Relaxed structures from a DFT study of F on C's site at the C core of the basal 30° Shockley partial in SiC (P63mc)

They can include metastable forms and reference structures, such as a clean host or a free molecule. Learned potentials proposed many of the starting structures, and made any amorphous part.

The defect in the dipole's cell (C447FSi448, charge +2, net moment 1 μB), relaxed in r2SCAN:
896
Lattice="19.1785 -20.1684 -0.681 18.2296 20.1684 0.7312 0 0 12.3107" pbc="T T T"
Si 20.819 -2.199 0.127
C 15.36 -0.333 0.059
Si 11.816 0.29 0.075
C 17.272 -17.957 0.194
Si 20.834 -17.332 0.198
C 20.896 -5.353 0.238
Si 19.108 -4.73 0.224
C 19.049 -2.834 0.151
C 24.431 -2.799 0.182
Si 15.484 -2.222 0.18
Si 26.209 -2.136 0.195
C 15.553 -15.434 0.285
C 20.89 -15.443 0.251
Si 19.113 -14.809 0.261
C 19.142 -12.914 0.29
C 24.5 -12.923 0.316
Si 15.586 -12.29 0.323
Si 20.925 -12.288 0.291
C 15.593 -10.403 0.322
C 20.933 -10.398 0.301
Si 17.371 -9.773 0.3
Si 22.714 -9.761 0.323
C 17.361 -7.878 0.281
C 22.706 -7.86 0.316
Si 15.585 -7.264 0.297
Si 20.92 -7.244 0.281
C 15.56 -5.373 0.266
Si 13.785 -4.756 0.311
Si 24.474 -4.695 0.276
C 13.723 -2.856 0.257
C 13.806 -12.903 0.363
C 10.257 -10.389 0.426
C 26.288 -10.402 0.384
Si 12.038 -9.779 0.374
C 12.033 -7.891 0.355
Si 10.255 -7.294 0.42
Si 26.285 -7.209 0.391
C 10.248 -5.408 0.431
C 26.28 -5.298 0.357
C 10.229 -0.507 0.413
Si 28.07 -9.764 0.451
C 28.067 -7.854 0.477
Si 8.47 -4.798 0.516
Si 29.895 -4.697 0.543
Si 10.221 -2.329 0.456
C 31.673 -5.35 0.597
C 8.474 -2.919 0.57
C 29.94 -2.801 0.604
C 3.226 -2.843 0.67
Si 5 -2.224 0.661
Si 31.754 -2.191 0.691
C 5.101 -0.328 0.751
C 31.881 -0.296 0.838
Si 3.332 0.314 0.778
Si 8.642 0.285 0.783
Si 35.421 0.321 0.84
Si 30.142 0.344 0.91
C 3.432 2.202 0.878
C 8.827 2.143 1.02
C 30.203 2.243 1.025
Si 7.038 2.81 0.958
Si 33.739 2.845 0.962
C 7.084 4.696 1.002
Si 5.297 5.348 0.97
Si 7.109 7.866 1.043
Si 28.48 2.971 1.141
Si 10.697 5.304 1.128
Si 32.018 5.373 1.069
C 10.689 7.213 1.125
C 28.491 4.828 1.162
Si 26.71 5.419 1.239
C 26.708 7.298 1.231
Si 12.472 7.858 1.205
Si 28.488 7.901 1.171
C 12.464 9.754 1.215
Si 24.924 10.394 1.228
C 24.928 12.28 1.225
Si 12.472 12.925 1.248
C 24.997 2.253 1.313
C 12.495 4.684 1.256
C 23.181 4.753 1.319
Si 16.079 5.352 1.323
Si 21.405 5.372 1.339
C 16.051 7.246 1.28
C 21.383 7.265 1.307
Si 17.828 7.877 1.302
Si 23.153 7.895 1.283
C 17.817 9.765 1.292
C 23.149 9.776 1.266
Si 14.249 10.392 1.261
Si 19.596 10.398 1.292
C 14.253 12.291 1.282
C 19.603 12.293 1.301
Si 17.826 12.915 1.31
Si 23.155 12.905 1.272
C 17.853 14.805 1.342
C 23.175 14.793 1.305
Si 16.08 15.439 1.34
Si 21.407 15.43 1.341
Si 25.073 0.353 1.434
C 14.337 2.189 1.417
C 19.702 2.215 1.422
Si 12.525 2.794 1.357
Si 17.918 2.838 1.42
Si 23.223 2.865 1.368
C 17.863 4.725 1.353
C 16.134 17.334 1.402
Si 17.922 17.964 1.421
C 23.34 -0.297 1.521
Si 19.803 0.321 1.524
C 18.006 19.859 1.499
C 18.046 -0.322 1.558
Si 14.462 0.301 1.594
C 19.934 -17.959 1.723
Si 18.166 -17.328 1.741
C 16.387 -2.846 1.718
C 21.728 -2.822 1.689
Si 18.149 -2.211 1.675
Si 23.502 -2.181 1.685
C 12.688 -0.359 1.687
C 18.217 -15.439 1.794
Si 16.446 -14.806 1.824
Si 21.788 -14.81 1.8
C 21.818 -12.914 1.829
Si 18.252 -12.29 1.834
C 18.261 -10.402 1.838
Si 20.04 -9.768 1.837
C 14.698 -7.885 1.844
C 20.031 -7.871 1.822
Si 18.25 -7.254 1.813
C 18.225 -5.365 1.775
C 23.581 -5.334 1.817
Si 16.445 -4.742 1.786
Si 21.784 -4.717 1.771
C 27.207 -2.72 1.814
Si 12.836 -2.243 1.808
C 16.472 -12.913 1.853
Si 12.925 -12.279 1.912
Si 23.604 -12.289 1.852
C 12.929 -10.398 1.904
C 23.61 -10.394 1.869
Si 14.706 -9.777 1.865
Si 25.393 -9.756 1.914
C 25.388 -7.846 1.919
Si 12.921 -7.279 1.883
Si 23.598 -7.228 1.859
C 12.903 -5.391 1.864
Si 27.191 -4.652 1.902
Si 9.363 -9.781 1.974
C 9.361 -7.9 1.961
Si 7.586 -7.286 2.027
Si 28.966 -7.221 2.034
Si 11.128 -4.789 1.966
C 11.093 -2.89 1.99
C 7.593 -5.408 2.055
C 28.976 -5.317 2.051
Si 5.83 -4.756 2.115
Si 29.052 -2.158 2.144
Si 32.581 -4.721 2.161
C 5.865 -2.861 2.179
C 32.633 -2.824 2.229
Si 7.636 -2.258 2.151
Si 2.347 -2.208 2.221
Si 34.431 -2.2 2.269
C 7.744 -0.362 2.273
C 2.429 -0.313 2.296
Si 0.669 0.32 2.318
Si 5.985 0.299 2.317
Si 27.635 0.55 2.347
C 34.523 -0.305 2.368
Si 32.763 0.33 2.403
Si 4.333 2.83 2.439
C 29.274 -0.292 2.455
C 6.113 2.184 2.458
C 32.846 2.22 2.496
C 4.391 4.719 2.492
Si 9.778 2.745 2.638
Si 31.093 2.861 2.566
C 9.79 4.653 2.633
C 31.126 4.751 2.614
Si 7.997 5.32 2.566
C 8.007 7.226 2.587
C 27.619 2.369 2.704
Si 29.37 5.417 2.693
C 29.377 7.296 2.702
Si 9.792 7.856 2.654
C 9.787 9.757 2.68
Si 11.569 10.396 2.745
Si 25.851 2.917 2.823
C 25.827 4.791 2.796
Si 13.398 5.335 2.796
Si 24.054 5.395 2.843
C 13.375 7.232 2.758
C 18.72 7.255 2.847
C 24.042 7.282 2.82
Si 15.155 7.869 2.808
Si 20.493 7.884 2.844
Si 25.817 7.9 2.776
C 15.144 9.76 2.806
C 20.485 9.77 2.829
C 25.815 9.777 2.759
Si 16.925 10.395 2.829
Si 22.26 10.4 2.81
C 11.57 12.302 2.772
C 16.932 12.292 2.843
C 22.267 12.291 2.813
Si 15.152 12.917 2.831
Si 20.493 12.913 2.841
C 11.602 2.133 2.889
C 22.354 2.23 2.926
Si 15.244 2.829 2.943
Si 20.577 2.848 2.947
C 15.191 4.714 2.862
C 20.526 4.736 2.889
Si 18.747 5.362 2.885
C 15.179 14.808 2.864
C 20.517 14.802 2.873
Si 18.747 15.436 2.891
C 18.798 17.331 2.949
C 26.052 -0.246 2.987
Si 22.445 0.335 3.04
C 17.037 2.206 2.969
C 15.41 -0.336 3.118
C 20.695 -0.311 3.083
Si 17.157 0.312 3.079
C 19.048 -2.834 3.229
Si 15.501 -2.224 3.249
Si 20.816 -2.199 3.206
C 17.272 -17.956 3.271
Si 20.83 -17.329 3.276
C 20.887 -15.44 3.329
Si 19.111 -14.808 3.338
C 15.568 -5.38 3.341
C 20.896 -5.353 3.317
Si 19.108 -4.73 3.302
C 13.752 -2.874 3.325
C 24.447 -2.786 3.258
Si 26.236 -2.117 3.278
Si 11.788 0.252 3.273
C 15.554 -15.434 3.363
C 13.807 -12.904 3.44
C 19.141 -12.913 3.368
C 24.499 -12.921 3.393
Si 15.587 -12.291 3.4
Si 20.924 -12.288 3.369
C 15.594 -10.406 3.398
C 20.932 -10.397 3.379
Si 17.372 -9.775 3.377
Si 22.714 -9.761 3.401
C 12.034 -7.898 3.431
C 17.365 -7.881 3.358
C 22.706 -7.861 3.394
Si 15.589 -7.268 3.373
Si 20.92 -7.244 3.36
C 26.282 -5.298 3.433
Si 13.794 -4.768 3.379
Si 24.48 -4.688 3.353
C 10.256 -10.391 3.504
C 26.288 -10.401 3.462
Si 12.038 -9.782 3.45
Si 28.071 -9.764 3.528
Si 10.252 -7.303 3.488
Si 26.285 -7.209 3.468
C 10.245 -5.432 3.498
C 28.067 -7.854 3.554
Si 8.475 -4.8 3.59
Si 29.894 -4.698 3.626
Si 10.23 -2.33 3.603
C 31.673 -5.349 3.676
C 8.474 -2.922 3.658
C 3.216 -2.845 3.746
C 29.937 -2.802 3.694
Si 4.985 -2.221 3.734
Si 31.749 -2.186 3.776
C 5.061 -0.326 3.819
Si 3.313 0.316 3.85
C 31.862 -0.293 3.934
Si 8.58 0.265 3.873
Si 35.423 0.322 3.918
Si 30.103 0.352 4.006
C 3.423 2.205 3.956
Si 7.028 2.812 4.032
Si 33.74 2.846 4.039
Si 5.295 5.35 4.046
C 10.214 -0.512 4.147
C 8.808 2.14 4.098
C 30.205 2.241 4.109
C 7.08 4.699 4.08
Si 32.019 5.373 4.146
Si 7.109 7.867 4.12
Si 28.474 2.927 4.228
C 28.486 4.803 4.244
Si 10.702 5.308 4.199
C 10.691 7.216 4.202
Si 28.487 7.902 4.249
C 12.503 4.69 4.325
Si 26.712 5.413 4.317
C 26.709 7.294 4.308
Si 12.474 7.859 4.282
C 12.465 9.755 4.293
C 23.148 9.776 4.343
Si 14.249 10.393 4.339
Si 24.924 10.394 4.305
C 24.927 12.278 4.302
Si 12.472 12.925 4.326
Si 23.154 12.904 4.348
C 24.996 2.262 4.387
Si 12.543 2.802 4.412
Si 23.223 2.865 4.443
C 17.864 4.725 4.432
C 23.18 4.754 4.397
Si 16.08 5.352 4.4
Si 21.404 5.372 4.416
C 16.051 7.246 4.359
C 21.382 7.265 4.385
Si 17.828 7.877 4.38
Si 23.153 7.894 4.36
C 17.817 9.765 4.369
Si 19.596 10.398 4.37
C 14.253 12.292 4.36
C 19.603 12.292 4.379
Si 17.826 12.915 4.387
C 17.853 14.805 4.42
C 23.171 14.789 4.38
Si 16.08 15.439 4.418
Si 21.404 15.429 4.417
Si 25.112 0.37 4.495
C 14.358 2.191 4.485
C 19.704 2.215 4.501
Si 17.92 2.838 4.498
C 16.135 17.334 4.48
Si 17.922 17.964 4.499
C 18.046 -0.321 4.643
C 23.359 -0.288 4.582
Si 14.544 0.299 4.641
Si 19.802 0.321 4.607
C 18.008 19.859 4.578
C 12.851 -0.371 4.722
C 19.933 -17.959 4.803
Si 18.165 -17.329 4.82
Si 21.785 -4.716 4.848
C 16.389 -2.846 4.8
C 21.731 -2.819 4.765
Si 18.151 -2.21 4.756
Si 23.506 -2.173 4.758
C 18.216 -15.439 4.873
Si 16.446 -14.806 4.902
Si 21.786 -14.808 4.878
C 16.471 -12.913 4.932
C 21.817 -12.912 4.907
Si 18.252 -12.291 4.912
Si 23.604 -12.29 4.93
C 18.261 -10.402 4.916
C 23.61 -10.395 4.947
Si 14.71 -9.783 4.942
Si 20.04 -9.768 4.915
C 14.708 -7.897 4.921
C 20.031 -7.872 4.9
Si 18.251 -7.255 4.891
Si 23.598 -7.228 4.936
C 12.932 -5.425 4.938
C 18.226 -5.365 4.853
C 23.582 -5.334 4.891
Si 16.447 -4.742 4.863
C 27.197 -2.73 4.895
Si 12.881 -2.266 4.866
Si 12.925 -12.279 4.99
C 12.93 -10.399 4.982
Si 25.394 -9.756 4.992
C 9.361 -7.9 5.04
C 25.388 -7.846 4.997
Si 12.935 -7.297 4.956
Si 11.161 -4.851 5.009
Si 27.189 -4.656 4.981
C 11.172 -3.018 5.02
Si 9.363 -9.782 5.052
Si 7.585 -7.287 5.102
Si 28.965 -7.223 5.112
C 7.588 -5.409 5.13
C 28.973 -5.32 5.13
Si 5.823 -4.76 5.188
Si 32.583 -4.722 5.238
Si 7.595 -2.254 5.207
Si 29.023 -2.147 5.223
C 5.843 -2.87 5.252
C 32.639 -2.827 5.305
Si 2.347 -2.209 5.301
Si 34.434 -2.2 5.346
C 7.61 -0.359 5.326
C 2.432 -0.313 5.383
C 34.531 -0.306 5.444
Si 0.669 0.319 5.401
Si 5.921 0.307 5.383
C 29.162 -0.262 5.516
Si 32.775 0.331 5.472
C 6.099 2.189 5.534
Si 4.327 2.837 5.515
C 32.85 2.221 5.574
Si 31.097 2.863 5.64
C 4.388 4.722 5.569
Si 8.001 5.318 5.638
Si 9.8 2.75 5.684
C 9.797 4.655 5.704
C 31.128 4.752 5.691
C 8.008 7.224 5.664
Si 9.792 7.856 5.731
C 27.59 2.373 5.777
Si 29.372 5.419 5.763
C 13.374 7.231 5.837
C 29.378 7.297 5.777
C 9.787 9.757 5.757
C 25.814 9.776 5.836
Si 11.57 10.396 5.823
C 10.25 -0.519 5.906
C 11.64 2.157 5.943
Si 25.837 2.928 5.898
C 15.19 4.714 5.942
C 25.821 4.798 5.876
Si 13.399 5.334 5.872
Si 24.05 5.399 5.92
C 18.72 7.255 5.925
C 24.04 7.284 5.897
Si 15.155 7.869 5.886
Si 20.493 7.884 5.922
Si 25.816 7.899 5.853
C 15.144 9.759 5.884
C 20.485 9.77 5.907
Si 16.925 10.395 5.906
Si 22.26 10.399 5.887
C 11.57 12.301 5.85
C 16.932 12.291 5.921
C 22.267 12.29 5.891
Si 15.152 12.916 5.909
Si 20.493 12.913 5.919
C 15.18 14.808 5.941
C 25.946 -0.284 6.044
C 17.037 2.206 6.049
C 22.358 2.23 6.004
Si 15.246 2.829 6.016
Si 20.579 2.847 6.026
C 20.527 4.736 5.968
Si 18.747 5.362 5.963
C 20.517 14.802 5.952
Si 18.747 15.436 5.969
C 18.797 17.331 6.029
Si 22.457 0.336 6.111
Si 27.589 0.554 6.139
C 15.41 -0.334 6.215
C 20.704 -0.311 6.161
Si 11.878 0.275 6.153
Si 17.16 0.313 6.171
C 19.051 -2.833 6.309
C 24.43 -2.799 6.337
Si 15.507 -2.224 6.333
Si 20.82 -2.199 6.284
Si 26.208 -2.136 6.35
C 17.271 -17.957 6.35
Si 20.831 -17.33 6.355
C 15.553 -15.434 6.442
C 20.888 -15.441 6.407
Si 19.112 -14.808 6.417
C 19.142 -12.913 6.446
Si 20.925 -12.288 6.447
C 17.365 -7.881 6.437
Si 15.59 -7.268 6.449
Si 20.92 -7.244 6.437
C 15.57 -5.379 6.42
C 20.897 -5.353 6.394
Si 19.109 -4.73 6.38
Si 24.474 -4.695 6.431
C 13.753 -2.87 6.414
C 13.806 -12.903 6.519
C 24.502 -12.926 6.47
Si 15.586 -12.291 6.48
C 15.594 -10.405 6.479
C 20.933 -10.398 6.458
C 26.288 -10.402 6.54
Si 12.038 -9.783 6.528
Si 17.372 -9.775 6.456
Si 22.714 -9.761 6.479
C 12.035 -7.897 6.508
C 22.707 -7.86 6.472
Si 26.285 -7.209 6.547
C 26.28 -5.298 6.513
Si 13.798 -4.768 6.451
Si 10.247 -2.327 6.468
C 10.257 -10.391 6.583
Si 28.071 -9.764 6.606
C 28.067 -7.854 6.632
Si 10.253 -7.306 6.565
C 10.247 -5.429 6.564
Si 8.477 -4.795 6.649
Si 29.895 -4.697 6.699
C 8.491 -2.909 6.698
Si 8.672 0.255 6.75
C 31.673 -5.35 6.753
C 3.219 -2.845 6.828
C 29.941 -2.8 6.759
Si 4.989 -2.224 6.811
Si 31.754 -2.191 6.846
C 5.071 -0.329 6.917
Si 3.317 0.315 6.942
C 31.881 -0.296 6.993
Si 35.42 0.322 6.998
C 3.426 2.203 7.035
Si 30.143 0.344 7.066
C 8.852 2.115 7.148
Si 7.046 2.795 7.094
Si 33.739 2.845 7.118
Si 5.3 5.343 7.121
C 30.203 2.243 7.181
C 7.091 4.686 7.154
Si 32.018 5.373 7.225
Si 7.111 7.865 7.196
Si 28.48 2.971 7.296
C 28.491 4.828 7.318
Si 10.7 5.306 7.274
C 10.69 7.213 7.28
Si 28.488 7.9 7.328
C 12.5 4.689 7.407
Si 26.71 5.418 7.395
C 16.051 7.246 7.437
C 26.708 7.297 7.386
Si 12.474 7.858 7.36
Si 23.153 7.894 7.439
C 12.465 9.755 7.371
C 17.817 9.765 7.447
C 23.148 9.776 7.422
Si 14.249 10.392 7.416
Si 19.596 10.398 7.448
Si 24.924 10.393 7.382
C 14.253 12.291 7.438
C 24.927 12.278 7.379
Si 12.472 12.925 7.404
Si 23.154 12.903 7.427
C 24.997 2.253 7.469
Si 12.542 2.806 7.476
Si 23.223 2.865 7.524
C 17.864 4.726 7.51
C 23.181 4.753 7.475
Si 16.079 5.353 7.478
Si 21.404 5.372 7.495
C 21.383 7.264 7.463
Si 17.828 7.877 7.458
C 19.603 12.292 7.457
Si 17.826 12.915 7.465
C 17.853 14.805 7.498
C 23.172 14.79 7.459
Si 16.08 15.439 7.496
Si 21.404 15.429 7.496
Si 25.073 0.353 7.59
C 14.347 2.19 7.563
C 19.703 2.215 7.58
Si 17.919 2.839 7.577
C 16.134 17.334 7.559
Si 17.921 17.964 7.578
C 18.051 -0.321 7.725
C 23.34 -0.297 7.678
Si 14.498 0.304 7.715
Si 19.806 0.321 7.686
C 18.005 19.859 7.659
C 21.728 -2.822 7.846
Si 18.154 -2.21 7.836
Si 23.502 -2.181 7.841
C 12.708 -0.362 7.779
C 19.934 -17.96 7.881
Si 18.166 -17.329 7.897
C 18.226 -5.365 7.932
Si 16.447 -4.742 7.942
Si 21.784 -4.717 7.927
C 16.391 -2.846 7.881
Si 12.865 -2.251 7.938
C 18.217 -15.44 7.95
Si 16.447 -14.806 7.98
Si 21.79 -14.813 7.955
C 16.472 -12.913 8.01
C 21.82 -12.916 7.984
Si 18.253 -12.291 7.99
Si 23.606 -12.292 8.007
C 18.261 -10.402 7.995
C 23.611 -10.397 8.025
Si 14.707 -9.778 8.02
Si 20.04 -9.768 7.993
C 14.7 -7.885 7.999
C 20.031 -7.872 7.978
Si 12.925 -7.285 8.032
Si 18.251 -7.255 7.969
Si 23.598 -7.229 8.015
C 12.913 -5.393 8.013
C 23.581 -5.334 7.972
C 27.207 -2.72 7.97
Si 12.925 -12.278 8.069
C 12.928 -10.396 8.061
Si 9.365 -9.779 8.131
Si 25.394 -9.757 8.069
C 9.363 -7.892 8.12
C 25.388 -7.847 8.075
Si 11.146 -4.819 8.053
Si 27.191 -4.652 8.058
C 11.103 -2.874 8.056
Si 7.584 -7.289 8.177
Si 28.965 -7.221 8.189
C 7.592 -5.405 8.198
C 28.976 -5.317 8.206
Si 5.827 -4.755 8.262
Si 32.581 -4.721 8.316
C 5.878 -2.857 8.324
Si 7.65 -2.261 8.259
Si 29.052 -2.158 8.299
C 32.633 -2.824 8.385
Si 2.348 -2.209 8.379
Si 34.431 -2.2 8.425
C 7.826 -0.368 8.368
Si 6.002 0.294 8.438
C 2.431 -0.314 8.464
C 34.522 -0.305 8.525
Si 0.669 0.319 8.48
Si 27.635 0.55 8.502
C 29.274 -0.292 8.61
Si 32.762 0.33 8.559
C 6.13 2.175 8.606
Si 4.338 2.826 8.589
C 4.397 4.713 8.646
C 32.846 2.22 8.652
Si 31.092 2.861 8.722
Si 8.002 5.315 8.713
C 8.009 7.22 8.741
Si 9.788 2.743 8.751
C 9.796 4.643 8.781
C 31.126 4.751 8.77
Si 29.37 5.417 8.849
Si 9.792 7.855 8.809
C 9.787 9.756 8.835
C 27.619 2.369 8.859
C 13.374 7.232 8.915
C 29.377 7.297 8.858
Si 25.818 7.901 8.932
C 25.816 9.779 8.914
Si 11.569 10.396 8.9
C 11.569 12.301 8.928
C 11.621 2.143 9.029
Si 25.851 2.917 8.978
C 15.188 4.713 9.019
C 20.526 4.736 9.046
C 25.827 4.792 8.952
Si 13.398 5.336 8.951
Si 18.746 5.362 9.042
Si 24.054 5.396 8.998
C 18.72 7.255 9.003
C 24.043 7.283 8.975
Si 15.155 7.869 8.964
Si 20.493 7.884 9
C 15.143 9.759 8.961
C 20.485 9.77 8.985
Si 16.925 10.395 8.984
Si 22.26 10.4 8.965
C 16.932 12.291 8.999
C 22.267 12.291 8.969
Si 15.152 12.917 8.987
Si 20.492 12.913 8.997
C 15.179 14.808 9.019
C 20.517 14.802 9.03
Si 18.747 15.436 9.047
C 26.053 -0.246 9.143
C 17.031 2.205 9.126
C 22.354 2.23 9.083
Si 15.241 2.829 9.098
Si 20.576 2.848 9.104
C 18.799 17.331 9.107
C 20.695 -0.311 9.243
Si 17.145 0.312 9.241
Si 22.446 0.335 9.198
C 15.38 -0.334 9.281
Si 11.964 0.338 9.285
C 17.272 -17.957 9.427
Si 20.836 -17.333 9.431
C 19.048 -2.834 9.389
C 24.447 -2.786 9.414
Si 15.496 -2.224 9.407
Si 20.816 -2.199 9.364
Si 26.237 -2.117 9.434
C 15.554 -15.434 9.518
C 20.891 -15.444 9.484
Si 19.114 -14.809 9.494
C 19.143 -12.914 9.524
C 24.503 -12.927 9.548
Si 20.926 -12.289 9.525
C 20.933 -10.398 9.535
Si 17.371 -9.774 9.533
C 17.362 -7.879 9.514
C 22.706 -7.862 9.549
Si 15.586 -7.265 9.528
Si 20.92 -7.244 9.515
C 15.561 -5.375 9.497
C 20.896 -5.353 9.473
Si 13.789 -4.763 9.535
Si 19.107 -4.729 9.459
Si 24.48 -4.688 9.508
C 13.733 -2.864 9.483
C 13.807 -12.903 9.596
Si 15.587 -12.29 9.556
C 15.593 -10.403 9.555
C 26.288 -10.403 9.617
Si 12.037 -9.778 9.606
Si 22.714 -9.762 9.556
C 12.033 -7.885 9.586
Si 10.256 -7.291 9.641
Si 26.285 -7.209 9.623
C 10.252 -5.374 9.647
C 26.283 -5.298 9.589
F 10.274 -0.353 9.594
C 10.257 -10.387 9.66
Si 28.071 -9.765 9.684
C 28.067 -7.855 9.709
Si 8.444 -4.828 9.739
Si 10.244 -2.738 9.652
C 31.673 -5.35 9.831
Si 29.893 -4.698 9.781
C 8.468 -2.911 9.794
C 29.936 -2.802 9.849
C 3.23 -2.842 9.901
Si 5.005 -2.224 9.885
Si 31.748 -2.186 9.931
C 5.114 -0.328 9.973
Si 3.337 0.313 10.006
Si 8.504 0.328 9.965
C 31.861 -0.293 10.09
Si 35.423 0.321 10.074
C 3.436 2.2 10.11
Si 30.102 0.352 10.161
C 8.856 2.116 10.237
Si 7.029 2.809 10.181
Si 33.739 2.846 10.195
C 7.093 4.689 10.233
Si 5.299 5.344 10.2
C 30.205 2.241 10.265
Si 32.019 5.373 10.302
Si 7.111 7.865 10.275
Si 28.474 2.927 10.383
C 28.486 4.804 10.399
Si 10.697 5.304 10.356
C 10.689 7.211 10.357
Si 12.473 7.857 10.438
Si 28.488 7.904 10.405
C 12.464 9.754 10.449
C 24.997 2.262 10.543
C 12.498 4.692 10.482
Si 26.712 5.414 10.473
C 16.05 7.245 10.514
C 21.383 7.265 10.54
C 26.71 7.296 10.464
Si 17.828 7.877 10.536
Si 23.153 7.895 10.516
C 17.817 9.765 10.525
C 23.149 9.777 10.499
Si 14.249 10.392 10.494
Si 19.595 10.398 10.526
Si 24.924 10.395 10.46
C 14.253 12.291 10.516
C 19.603 12.292 10.535
C 24.929 12.282 10.457
Si 12.472 12.925 10.482
Si 17.826 12.915 10.543
Si 23.155 12.905 10.503
C 23.176 14.795 10.534
C 14.34 2.19 10.643
Si 12.537 2.817 10.589
Si 23.224 2.866 10.599
C 17.862 4.724 10.588
C 23.181 4.754 10.552
Si 16.077 5.351 10.557
Si 21.405 5.373 10.572
C 17.853 14.805 10.576
Si 16.08 15.439 10.574
Si 21.407 15.43 10.572
C 16.135 17.334 10.636
C 23.361 -0.288 10.738
Si 25.112 0.37 10.65
C 19.699 2.215 10.658
Si 17.914 2.837 10.655
Si 17.922 17.964 10.655
C 18.007 19.859 10.736
C 18.033 -0.321 10.801
Si 14.49 0.301 10.804
Si 19.795 0.32 10.764
C 21.733 -2.82 10.92
Si 18.145 -2.21 10.913
Si 23.507 -2.173 10.913
C 12.712 -0.358 10.854
C 19.937 -17.961 10.957
Si 18.167 -17.33 10.974
C 18.218 -15.44 11.028
Si 21.79 -14.811 11.033
Si 18.248 -7.254 11.047
C 18.221 -5.363 11.009
C 23.583 -5.334 11.046
Si 16.44 -4.74 11.022
Si 21.786 -4.716 11.003
C 16.377 -2.842 10.958
Si 12.857 -2.25 11.018
Si 16.447 -14.807 11.057
C 16.472 -12.912 11.087
C 21.82 -12.915 11.062
Si 12.925 -12.277 11.145
Si 18.253 -12.291 11.067
Si 23.606 -12.291 11.085
C 12.928 -10.394 11.137
C 18.26 -10.401 11.072
C 23.611 -10.396 11.102
Si 14.708 -9.778 11.098
Si 20.039 -9.768 11.07
Si 25.394 -9.757 11.146
C 14.701 -7.887 11.077
C 20.029 -7.871 11.055
Si 12.928 -7.287 11.116
Si 23.599 -7.229 11.091
C 12.917 -5.401 11.098
Si 27.189 -4.656 11.136
C 27.198 -2.73 11.051
Si 9.366 -9.774 11.207
C 9.367 -7.882 11.194
C 25.388 -7.846 11.152
Si 11.154 -4.835 11.206
C 11.124 -2.93 11.197
Si 7.584 -7.289 11.26
Si 28.965 -7.223 11.267
C 7.589 -5.406 11.289
C 28.973 -5.321 11.285
Si 5.824 -4.758 11.346
Si 32.582 -4.722 11.393
C 5.867 -2.862 11.406
Si 7.628 -2.265 11.383
Si 29.023 -2.147 11.378
C 32.638 -2.827 11.46
Si 2.354 -2.209 11.455
Si 34.433 -2.2 11.501
C 7.756 -0.367 11.477
C 2.445 -0.314 11.533
Si 5.976 0.303 11.541
C 34.529 -0.306 11.599
Si 0.675 0.318 11.554
Si 32.774 0.331 11.628
C 29.162 -0.262 11.671
C 6.123 2.182 11.689
C 32.85 2.221 11.729
Si 4.336 2.83 11.671
C 4.395 4.716 11.724
Si 31.096 2.863 11.796
C 31.127 4.752 11.846
Si 8 5.318 11.8
C 8.008 7.223 11.82
C 27.59 2.373 11.932
Si 9.797 2.749 11.874
C 9.792 4.65 11.862
Si 29.372 5.419 11.918
C 29.378 7.298 11.932
Si 9.792 7.854 11.887
C 9.787 9.756 11.913
C 25.821 4.799 12.031
Si 13.394 5.332 12.035
C 13.372 7.229 11.993
Si 15.154 7.868 12.042
Si 25.818 7.902 12.008
C 15.143 9.759 12.039
C 25.817 9.782 11.991
Si 11.569 10.396 11.978
Si 22.261 10.4 12.043
C 11.569 12.301 12.005
C 22.268 12.292 12.046
C 11.623 2.16 12.108
Si 25.837 2.928 12.053
C 15.186 4.711 12.098
C 20.527 4.736 12.122
Si 18.747 5.362 12.118
Si 24.051 5.4 12.076
C 18.721 7.255 12.08
C 24.042 7.286 12.053
Si 20.494 7.884 12.077
C 20.486 9.771 12.063
Si 16.925 10.395 12.062
C 16.932 12.291 12.076
Si 15.152 12.916 12.064
Si 20.493 12.914 12.074
C 15.18 14.807 12.097
C 20.519 14.803 12.107
Si 18.748 15.436 12.124
C 25.947 -0.284 12.199
C 17.026 2.205 12.205
C 22.357 2.23 12.159
Si 15.234 2.826 12.183
Si 20.578 2.847 12.18
C 18.802 17.332 12.183
C 20.703 -0.311 12.314
Si 17.132 0.312 12.323
Si 22.457 0.336 12.264
Si 27.59 0.554 12.295
